Relaxed structures from a DFT study of the etch step (*O)2SiF2 + NH3(g) → (*O)SiF2(NH2) + *OH (NH3 breaking the Si-O back bond; once the site has reacted with 1 HF) on α-cristobalite SiO2(101) with 4.9 single silanols per nm²

They can include metastable forms, forms that only their symmetry keeps from distorting, and reference structures, such as a clean host or a free molecule. Many lattices were held, and may come from another functional. Learned potentials proposed many of the starting structures, and made any amorphous part.

A slab (2 F, 19 H, 1 N, 63 O and 32 Si atoms), relaxed in r2SCAN+rVV10 with the first 40 atoms held:
117
Lattice="12.8567 0 0 -2.0524 12.6918 0 0 0 25" pbc="T T F"
H 7.08 2.814 6
H 3.353 5.987 6
H -0.375 9.16 6
H 8.755 12.333 6
H 1.73 0.184 6.474
H 10.859 3.357 6.474
H 7.132 6.53 6.474
H 3.405 9.703 6.474
O 5.86 1.102 7.332
O 2.133 4.275 7.332
O 11.262 7.448 7.332
O 7.535 10.621 7.332
Si 6.589 2.542 7.355
Si 2.862 5.715 7.355
Si -0.866 8.888 7.355
Si 8.264 12.061 7.355
Si 2.254 0.295 7.843
O 9.267 0.518 7.774
Si 11.383 3.467 7.843
O 5.539 3.691 7.774
Si 7.656 6.64 7.843
O 1.812 6.864 7.774
Si 3.929 9.813 7.843
O 10.941 10.037 7.774
O 0 2.816 7.898
O 9.129 5.989 7.898
O 5.402 9.162 7.898
O 1.675 12.335 7.898
Si 5.232 0.017 8.345
O 2.383 1.84 8.29
Si 1.505 3.19 8.345
O 11.512 5.013 8.29
Si 10.634 6.363 8.345
O 7.785 8.186 8.29
Si 6.907 9.536 8.345
O 4.058 11.358 8.29
O 7.806 2.577 8.414
O 4.078 5.75 8.414
O 0.351 8.923 8.414
O 9.481 12.096 8.414
Si 9.105 1.717 8.852
O 10.407 2.672 8.868
Si 5.378 4.893 8.85
O 6.679 5.848 8.864
Si 1.65 8.065 8.855
O 2.954 9.02 8.864
Si 10.779 11.239 8.852
O -0.774 12.192 8.863
O 5.263 0.612 9.849
O 1.547 3.886 9.798
O 10.657 7.042 9.809
O 6.943 10.146 9.834
O 5.191 4.297 10.341
O 8.913 1.116 10.353
O 1.452 7.495 10.354
O 10.556 10.684 10.35
H 5.47 12.019 10.949
O 0.146 2.225 11.212
Si 0.887 3.662 11.246
O 9.08 5.524 11.231
Si 9.954 6.883 11.247
O 1.62 11.715 11.221
Si 4.504 0.418 11.267
O 5.408 8.584 11.347
Si 6.212 9.981 11.267
O 5.169 11.226 11.418
O 3.521 1.683 11.512
O -0.157 4.85 11.571
O 9.001 8.143 11.564
Si 9.477 1.49 11.838
Si 5.676 4.537 11.868
Si 1.91 7.721 11.895
Si 11.037 10.92 11.879
O 9.617 3.087 12.018
O 10.932 0.846 12.077
O 7.157 3.946 12.125
O -0.385 10.223 12.108
O 5.753 6.107 12.213
O 3.368 7.09 12.155
O 2.023 9.294 12.25
O -1.617 12.488 12.217
Si 12.482 1.186 12.346
Si 8.697 4.384 12.317
O 2.056 3.71 12.369
O 11.109 6.826 12.381
Si 4.911 7.473 12.43
O 7.356 10.048 12.406
Si 1.149 10.648 12.355
O 5.546 0.443 12.512
H 4.134 12.4 12.504
Si 3.336 2.776 12.697
Si -0.426 5.958 12.726
Si 8.699 9.217 12.747
O 4.657 3.712 12.83
O 0.837 6.959 12.842
O 8.449 0.842 12.888
O 9.948 10.239 12.86
O -0.154 1.868 13.808
O 8.962 4.93 13.827
O 1.306 11.329 13.828
O 5.082 8.033 13.935
O 2.966 2.029 14.097
H 9.891 4.953 14.106
O -0.808 5.209 14.123
O 8.363 8.46 14.145
H 0.747 1.812 14.162
H 6.193 2.453 14.234
H 5.974 8.235 14.244
H 3.366 1.164 14.257
H -0.406 4.349 14.297
H 2.131 11.167 14.296
Si 7.918 0.86 14.416
H 8.868 7.677 14.383
F 5.141 12.151 14.583
N 6.93 2.137 14.848
F 9.16 0.862 15.392
H 7.296 2.891 15.408

A slab (2 F, 19 H, 1 N, 63 O and 32 Si atoms), relaxed in r2SCAN+rVV10 with the first 40 atoms held:
117
Lattice="12.8567 0 0 -2.0524 12.6918 0 0 0 25" pbc="T T F"
H 7.08 2.814 6
H 3.353 5.987 6
H -0.375 9.16 6
H 8.755 12.333 6
H 1.73 0.184 6.474
H 10.859 3.357 6.474
H 7.132 6.53 6.474
H 3.405 9.703 6.474
O 5.86 1.102 7.332
O 2.133 4.275 7.332
O 11.262 7.448 7.332
O 7.535 10.621 7.332
Si 6.589 2.542 7.355
Si 2.862 5.715 7.355
Si -0.866 8.888 7.355
Si 8.264 12.061 7.355
Si 2.254 0.294 7.843
O 9.266 0.518 7.774
Si 11.383 3.467 7.843
O 5.539 3.691 7.774
Si 7.656 6.64 7.843
O 1.812 6.864 7.774
Si 3.929 9.813 7.843
O 10.942 10.037 7.774
O 0 2.816 7.898
O 9.129 5.989 7.898
O 5.402 9.162 7.898
O 1.675 12.335 7.898
Si 5.232 0.017 8.345
O 2.383 1.84 8.29
Si 1.505 3.19 8.345
O 11.512 5.013 8.29
Si 10.634 6.363 8.345
O 7.785 8.186 8.29
Si 6.907 9.536 8.345
O 4.058 11.358 8.29
O 7.806 2.577 8.414
O 4.078 5.75 8.414
O 0.351 8.923 8.414
O 9.48 12.096 8.414
Si 10.777 11.238 8.848
Si 9.106 1.719 8.851
O 10.409 2.674 8.869
Si 5.379 4.893 8.854
O 6.681 5.849 8.864
Si 1.651 8.066 8.853
O 2.955 9.02 8.867
O -0.773 12.189 8.867
O 1.536 3.878 9.803
O 10.65 7.026 9.816
O 6.943 10.169 9.824
O 5.258 0.588 9.862
O 5.201 4.311 10.349
O 10.537 10.659 10.335
O 8.924 1.136 10.355
O 1.45 7.498 10.354
O 0.155 2.177 11.206
Si 0.872 3.629 11.245
O 9.134 5.418 11.22
O 5.478 8.462 11.229
Si 6.2 9.911 11.232
Si 4.493 0.45 11.284
Si 9.954 6.814 11.252
O 1.641 11.725 11.306
O 3.462 1.705 11.418
H 5.294 11.95 11.379
O 5.053 11.022 11.497
O -0.191 4.804 11.568
O 8.96 8.043 11.582
Si 9.486 1.424 11.848
Si 5.665 4.503 11.891
Si 1.908 7.704 11.894
Si 11.023 10.862 11.863
O 10.951 0.804 12.075
O 7.147 3.914 12.143
O 3.379 7.098 12.144
O -0.395 10.159 12.073
O 9.574 2.999 12.17
O -1.617 12.424 12.219
Si 12.503 1.135 12.342
O 5.75 6.065 12.289
O 1.997 9.268 12.296
O 2.019 3.69 12.384
Si 8.685 4.34 12.351
O 11.112 6.795 12.385
Si 4.932 7.453 12.383
O 7.342 9.996 12.383
Si 1.126 10.625 12.368
O 5.478 0.637 12.544
Si 3.312 2.747 12.658
Si -0.427 5.919 12.724
Si 8.677 9.149 12.737
O 8.478 0.639 12.843
O 4.611 3.697 12.813
O 0.848 6.91 12.83
O 9.939 10.159 12.839
H 3.818 12.622 13.103
O -0.12 1.803 13.808
O 8.932 4.991 13.823
O 5.134 8.155 13.836
O 1.282 11.338 13.833
H 4.915 10.82 13.917
O 2.934 1.949 14.033
H 0.801 1.783 14.117
H 9.847 4.962 14.143
O -0.787 5.184 14.134
O 8.326 8.404 14.143
H 3.415 1.126 14.187
H 6.046 8.209 14.16
Si 8.306 0.032 14.321
H -0.378 4.328 14.308
H 8.711 7.534 14.298
N 4.882 11.724 14.375
H 1.004 10.82 14.594
F 7.605 12.027 14.75
H 4.428 11.635 15.275
F 8.061 1.196 15.358
